Relaxed structures: Nb(110) on LaAlO3(10−10) (rhombohedral perovskite structure)

The metal film is strained to fit the substrate, and the learned potential PET-MAD placed it. DFT then relaxed the substrate's upper half and the film's two nearest planes, with the rest of the film rigid.

The substrate's slab alone (12 Al, 12 La and 36 O atoms), relaxed in r2SCAN+rVV10:
60
Lattice="-2.028 4.9542 0 -12.1024 -4.9542 0 0 0 29.0711" pbc="T T F"
O -9.143 -3.412 5.501
O -4.887 3.45 5.5
La -1.154 -0.43 6.414
La -9.204 1.975 6.414
O -8.427 -0.256 6.62
O -2.165 1.704 6.619
Al -4.099 -1.662 6.667
Al -12.167 0.79 6.667
O -12.676 -0.862 6.94
O -5.618 -0.837 6.939
O -11.534 -3.302 7.311
O -6.52 1.701 7.312
Al -7.066 -0.016 7.87
Al -1.026 2.49 7.869
La -10.05 -1.262 8.011
La -4.028 1.285 8.011
O -3.108 -1.03 8.05
O -11.018 1.033 8.05
O -7.554 -1.738 8.636
O -2.582 3.373 8.636
O -8.498 0.82 8.993
O -1.46 0.888 8.992
O -12.173 -1.861 9.473
O -5.961 0.223 9.473
La -11.146 -4.558 9.594
Al -2.006 -0.817 9.596
Al -10.082 1.654 9.596
La -7.12 2.866 9.595
O -9.612 -2.408 10.194
O -4.518 2.408 10.194
O -3.478 -0.042 10.493
O -10.588 0.069 10.494
Al -11.103 -1.662 11.062
La -8.02 -0.386 11.054
Al -5.059 0.831 11.062
La -1.965 2.083 11.053
O -7.15 -2.687 11.174
O -2.959 4.333 11.174
O -11.653 -3.367 11.652
O -6.646 1.661 11.652
O -12.552 -0.893 12.02
O -5.552 -0.734 12.02
O -9.999 -1.465 12.611
O -4.133 1.465 12.611
La -3.062 -1.208 12.652
La -11.11 1.191 12.652
Al -6.045 -2.458 12.781
Al -14.113 -0.01 12.78
O -8.625 0.779 13.333
O -1.579 0.828 13.333
O -7.489 -1.632 13.719
O -2.461 3.343 13.719
O -10.955 -4.175 14.036
Al -9.012 -0.812 13.984
Al -2.971 1.691 13.984
O -6.715 2.725 14.036
La -11.957 -2.044 14.245
La -5.935 0.505 14.245
O -10.257 -0.946 15.145
O -3.952 0.912 15.144

The strained film alone (36 Nb atoms), relaxed in r2SCAN+rVV10:
36
Lattice="-2.028 4.9542 0 -12.1024 -4.9542 0 0 0 29.0711" pbc="T T F"
Nb -11.758 -3.222 17.403
Nb -9.294 -1.57 17.403
Nb -4.583 -1.57 17.403
Nb -11.54 0.081 17.403
Nb -6.829 0.081 17.403
Nb -2.119 0.081 17.403
Nb -9.075 1.732 17.403
Nb -4.365 1.732 17.403
Nb -1.901 3.384 17.403
Nb -9.402 -3.222 19.596
Nb -11.649 -1.571 19.596
Nb -6.938 -1.571 19.596
Nb -13.895 0.08 19.596
Nb -9.184 0.08 19.596
Nb -4.474 0.08 19.596
Nb -6.72 1.732 19.596
Nb -2.01 1.732 19.596
Nb -4.256 3.383 19.596
Nb -11.756 -3.222 21.92
Nb -9.292 -1.57 21.92
Nb -4.582 -1.57 21.92
Nb -11.538 0.081 21.92
Nb -6.828 0.081 21.92
Nb -2.117 0.081 21.92
Nb -9.074 1.733 21.92
Nb -4.363 1.733 21.92
Nb -1.899 3.384 21.92
Nb -9.401 -3.222 24.25
Nb -11.647 -1.57 24.25
Nb -6.937 -1.57 24.25
Nb -13.893 0.081 24.25
Nb -9.183 0.081 24.25
Nb -4.473 0.081 24.25
Nb -6.719 1.733 24.25
Nb -2.008 1.733 24.25
Nb -4.254 3.384 24.25
